Relaxed structures from a DFT study of SiH2Br2 adsorbed on Mo/Si-terminated tetragonal MoSi2(110)

They can include metastable forms and reference structures, such as a clean host or a free molecule. Learned potentials proposed many of the starting structures, and made any amorphous part.

A slab (Br2H2Mo28Si57), relaxed in rev-vdW-DF2 with the first 42 atoms held:
89
Lattice="12.0174 0 0 -6.0044 10.4182 0 0 0 22.5" pbc="T T F"
Si 10.746 0.245 6
Mo 8.155 0.744 6
Si 5.564 1.243 6
Si 3.021 1.733 6
Mo 0.43 2.232 6
Si 9.857 2.732 6
Si 7.314 3.222 6
Mo 4.723 3.721 6
Si 2.132 4.22 6
Si -0.411 4.71 6
Mo -3.002 5.209 6
Si 6.424 5.708 6
Si 3.881 6.198 6
Mo 1.29 6.697 6
Si -1.301 7.197 6
Si -3.844 7.686 6
Mo 5.583 8.186 6
Si 2.992 8.685 6
Si 0.449 9.175 6
Mo -2.142 9.674 6
Si -4.733 10.173 6
Mo 0 0 8.274
Si 9.426 0.499 8.274
Si 6.884 0.989 8.274
Mo 4.293 1.488 8.274
Si 1.702 1.988 8.274
Si -0.841 2.477 8.274
Mo 8.585 2.977 8.274
Si 5.994 3.476 8.274
Si 3.451 3.966 8.274
Mo 0.86 4.465 8.274
Si -1.731 4.964 8.274
Si 7.744 5.454 8.274
Mo 5.153 5.953 8.274
Si 2.562 6.452 8.274
Si 0.019 6.942 8.274
Mo -2.572 7.441 8.274
Si 6.854 7.941 8.274
Si 4.312 8.431 8.274
Mo 1.721 8.93 8.274
Si -0.871 9.429 8.274
Si -3.413 9.919 8.274
Mo 8.16 0.746 10.516
Mo 0.427 2.235 10.517
Mo 4.718 3.696 10.545
Mo -2.999 5.228 10.53
Mo 1.293 6.699 10.513
Mo 5.582 8.183 10.517
Si 0.473 9.174 10.531
Mo -2.14 9.683 10.523
Si -4.755 10.179 10.539
Si 10.735 0.248 10.57
Si 5.574 1.236 10.573
Si 3.008 1.728 10.574
Si 9.859 2.74 10.566
Si 7.316 3.224 10.568
Si 2.129 4.218 10.572
Si -0.414 4.715 10.572
Si 6.423 5.704 10.576
Si 3.883 6.19 10.575
Si -1.295 7.197 10.575
Si -3.849 7.687 10.579
Si 3.003 8.68 10.565
Mo 12.006 0.001 12.71
Mo 8.589 2.992 12.712
Mo 0.86 4.474 12.723
Mo 5.143 5.917 12.732
Mo 1.734 8.937 12.705
Si -0.785 9.402 12.711
Si -3.499 9.926 12.728
Si 9.389 0.517 12.847
Mo 4.278 1.401 12.825
Si -0.824 2.475 12.835
Si 5.996 3.49 12.837
Si 3.453 3.973 12.839
Si -1.766 4.982 12.846
Si 7.79 5.454 12.848
Si 2.532 6.465 12.837
Si 0.067 6.927 12.823
Mo -2.563 7.493 12.766
Si 6.792 7.927 12.834
Si 4.35 8.417 12.84
Si 6.948 0.992 12.855
Si 1.639 2.005 12.861
H 4.389 2.082 14.489
Si 4.184 0.405 15.081
Br -2.437 8.296 15.335
H 3.186 0.75 16.136
Br 6.154 0.284 16.237

A slab (Br2H2Mo28Si57), relaxed in rev-vdW-DF2 with the first 42 atoms held:
89
Lattice="12.0174 0 0 -6.0044 10.4182 0 0 0 22.5" pbc="T T F"
Si 10.746 0.245 6
Mo 8.155 0.744 6
Si 5.564 1.243 6
Si 3.021 1.733 6
Mo 0.43 2.232 6
Si 9.857 2.732 6
Si 7.314 3.222 6
Mo 4.723 3.721 6
Si 2.132 4.22 6
Si -0.411 4.71 6
Mo -3.002 5.209 6
Si 6.424 5.708 6
Si 3.881 6.198 6
Mo 1.29 6.697 6
Si -1.301 7.197 6
Si -3.844 7.686 6
Mo 5.583 8.186 6
Si 2.992 8.685 6
Si 0.449 9.175 6
Mo -2.142 9.674 6
Si -4.733 10.173 6
Mo 0 0 8.274
Si 9.426 0.499 8.274
Si 6.884 0.989 8.274
Mo 4.293 1.488 8.274
Si 1.702 1.988 8.274
Si -0.841 2.477 8.274
Mo 8.585 2.977 8.274
Si 5.994 3.476 8.274
Si 3.451 3.966 8.274
Mo 0.86 4.465 8.274
Si -1.731 4.964 8.274
Si 7.744 5.454 8.274
Mo 5.153 5.953 8.274
Si 2.562 6.452 8.274
Si 0.019 6.942 8.274
Mo -2.572 7.441 8.274
Si 6.854 7.941 8.274
Si 4.312 8.431 8.274
Mo 1.721 8.93 8.274
Si -0.871 9.429 8.274
Si -3.413 9.919 8.274
Si 10.778 0.231 10.522
Mo 8.141 0.734 10.513
Si 5.541 1.248 10.544
Mo 0.428 2.218 10.533
Mo 4.718 3.718 10.508
Mo 9.012 5.195 10.527
Mo 5.595 8.189 10.515
Si 3.004 8.683 10.548
Mo -2.139 9.673 10.526
Si 3.008 1.739 10.57
Si 9.86 2.742 10.572
Si 7.305 3.226 10.577
Si 2.127 4.225 10.573
Si -0.409 4.718 10.575
Si 6.427 5.702 10.563
Si 3.88 6.195 10.574
Mo 1.297 6.73 10.554
Si -1.299 7.196 10.571
Si -3.841 7.68 10.57
Si 0.444 9.186 10.571
Si -4.715 10.166 10.583
Si 9.499 0.562 12.617
Mo 4.27 1.491 12.709
Mo 0.865 4.492 12.725
Mo 5.159 5.946 12.713
Mo -2.562 7.438 12.717
Si 6.796 1.008 12.753
Si -0.778 2.534 12.84
Mo 8.565 2.939 12.768
Si 5.941 3.481 12.815
Si 3.471 3.959 12.834
Si 7.774 5.472 12.847
Si 6.84 7.915 12.83
Si 4.332 8.365 12.786
Mo 5.965 10.402 12.763
Si 1.645 1.986 12.875
Si -1.784 4.963 12.851
Si 2.548 6.434 12.88
Si 0.037 6.933 12.854
Mo 1.79 9.048 12.87
Si -0.929 9.444 12.867
Si -3.396 9.919 12.854
H 1.274 8.639 14.52
Si 2.564 9.987 14.991
Br 8.361 2.101 15.354
Br 5.084 10.19 15.364
H 2.285 9.696 16.431

A slab (Br2H2Mo28Si57), relaxed in rev-vdW-DF2 with the first 42 atoms held:
89
Lattice="12.0174 0 0 -6.0044 10.4182 0 0 0 22.5" pbc="T T F"
Si 10.746 0.245 6
Mo 8.155 0.744 6
Si 5.564 1.243 6
Si 3.021 1.733 6
Mo 0.43 2.232 6
Si 9.857 2.732 6
Si 7.314 3.222 6
Mo 4.723 3.721 6
Si 2.132 4.22 6
Si -0.411 4.71 6
Mo -3.002 5.209 6
Si 6.424 5.708 6
Si 3.881 6.198 6
Mo 1.29 6.697 6
Si -1.301 7.197 6
Si -3.844 7.686 6
Mo 5.583 8.186 6
Si 2.992 8.685 6
Si 0.449 9.175 6
Mo -2.142 9.674 6
Si -4.733 10.173 6
Mo 0 0 8.274
Si 9.426 0.499 8.274
Si 6.884 0.989 8.274
Mo 4.293 1.488 8.274
Si 1.702 1.988 8.274
Si -0.841 2.477 8.274
Mo 8.585 2.977 8.274
Si 5.994 3.476 8.274
Si 3.451 3.966 8.274
Mo 0.86 4.465 8.274
Si -1.731 4.964 8.274
Si 7.744 5.454 8.274
Mo 5.153 5.953 8.274
Si 2.562 6.452 8.274
Si 0.019 6.942 8.274
Mo -2.572 7.441 8.274
Si 6.854 7.941 8.274
Si 4.312 8.431 8.274
Mo 1.721 8.93 8.274
Si -0.871 9.429 8.274
Si -3.413 9.919 8.274
Mo 8.159 0.748 10.509
Mo 0.435 2.247 10.531
Mo 4.735 3.737 10.527
Mo 9.014 5.208 10.526
Si 3.869 6.203 10.535
Mo 1.278 6.694 10.517
Mo 5.574 8.161 10.547
Mo -2.142 9.672 10.511
Si 10.749 0.247 10.568
Si 5.57 1.239 10.562
Si 3.024 1.728 10.563
Si 9.864 2.728 10.575
Si 7.32 3.219 10.574
Si 2.127 4.226 10.564
Si -0.419 4.713 10.578
Si 6.429 5.7 10.564
Si -1.303 7.198 10.573
Si -3.843 7.684 10.568
Si 2.993 8.691 10.572
Si 0.447 9.18 10.561
Si -4.734 10.169 10.566
Mo 4.304 1.483 12.713
Mo 8.6 2.971 12.723
Mo -2.588 7.438 12.722
Mo 1.714 8.938 12.711
Mo -6.001 10.411 12.717
Si 9.408 0.506 12.822
Si 6.914 0.995 12.814
Si 1.675 1.947 12.823
Si 6 3.439 12.847
Si 3.467 3.897 12.758
Mo 0.921 4.48 12.77
Si -1.735 4.956 12.843
Si 7.781 5.436 12.839
Mo 5.106 5.914 12.841
Si 2.543 6.515 12.768
Si 0.034 6.965 12.832
Si 6.84 7.957 12.829
Si -0.896 9.405 12.823
Si -3.379 9.921 12.819
Si -0.785 2.485 12.864
Si 4.331 8.463 12.875
H 5.784 6.151 14.49
Si 4.262 5.463 15.132
Br 1.783 4.632 15.349
H 4.015 6.515 16.164
Br 5.22 3.793 16.353

A slab (Br2H2Mo28Si57), relaxed in rev-vdW-DF2 with the first 42 atoms held:
89
Lattice="12.0174 0 0 -6.0044 10.4182 0 0 0 22.5" pbc="T T F"
Si 10.746 0.245 6
Mo 8.155 0.744 6
Si 5.564 1.243 6
Si 3.021 1.733 6
Mo 0.43 2.232 6
Si 9.857 2.732 6
Si 7.314 3.222 6
Mo 4.723 3.721 6
Si 2.132 4.22 6
Si -0.411 4.71 6
Mo -3.002 5.209 6
Si 6.424 5.708 6
Si 3.881 6.198 6
Mo 1.29 6.697 6
Si -1.301 7.197 6
Si -3.844 7.686 6
Mo 5.583 8.186 6
Si 2.992 8.685 6
Si 0.449 9.175 6
Mo -2.142 9.674 6
Si -4.733 10.173 6
Mo 0 0 8.274
Si 9.426 0.499 8.274
Si 6.884 0.989 8.274
Mo 4.293 1.488 8.274
Si 1.702 1.988 8.274
Si -0.841 2.477 8.274
Mo 8.585 2.977 8.274
Si 5.994 3.476 8.274
Si 3.451 3.966 8.274
Mo 0.86 4.465 8.274
Si -1.731 4.964 8.274
Si 7.744 5.454 8.274
Mo 5.153 5.953 8.274
Si 2.562 6.452 8.274
Si 0.019 6.942 8.274
Mo -2.572 7.441 8.274
Si 6.854 7.941 8.274
Si 4.312 8.431 8.274
Mo 1.721 8.93 8.274
Si -0.871 9.429 8.274
Si -3.413 9.919 8.274
Mo 8.169 0.761 10.537
Mo 0.43 2.233 10.526
Si 7.303 3.225 10.532
Mo 4.709 3.718 10.513
Mo 9.008 5.186 10.544
Mo 1.292 6.693 10.51
Mo 5.587 8.187 10.511
Mo -2.138 9.689 10.529
Si 10.75 0.243 10.58
Si 5.56 1.247 10.568
Si 3.013 1.735 10.576
Si 9.863 2.724 10.562
Si 2.128 4.221 10.57
Si -0.412 4.708 10.569
Si 6.425 5.716 10.567
Si 3.879 6.203 10.563
Si -1.302 7.194 10.563
Si -3.841 7.691 10.568
Si 2.998 8.68 10.563
Si 0.453 9.169 10.564
Si -4.727 10.171 10.573
Si 5.974 3.534 12.744
Mo 0.844 4.46 12.72
Mo 5.151 5.956 12.713
Mo -2.568 7.441 12.714
Mo 1.728 8.914 12.713
Mo -5.992 10.415 12.724
Si 6.906 0.918 12.784
Mo 4.35 1.506 12.768
Si 1.7 1.98 12.844
Si -0.81 2.463 12.835
Mo 8.531 2.954 12.844
Si 3.458 3.986 12.823
Si -1.748 4.988 12.833
Si 2.537 6.43 12.826
Si 0.049 6.943 12.813
Si 6.838 7.954 12.826
Si 4.341 8.436 12.814
Si -0.893 9.393 12.819
Si 9.418 0.467 12.872
Si 7.766 5.497 12.862
Si -3.365 9.926 12.855
H 9.195 3.205 14.497
Si 7.575 2.733 15.121
Br 5.205 1.653 15.342
H 8.089 1.874 16.226
Br 7.05 4.69 16.203
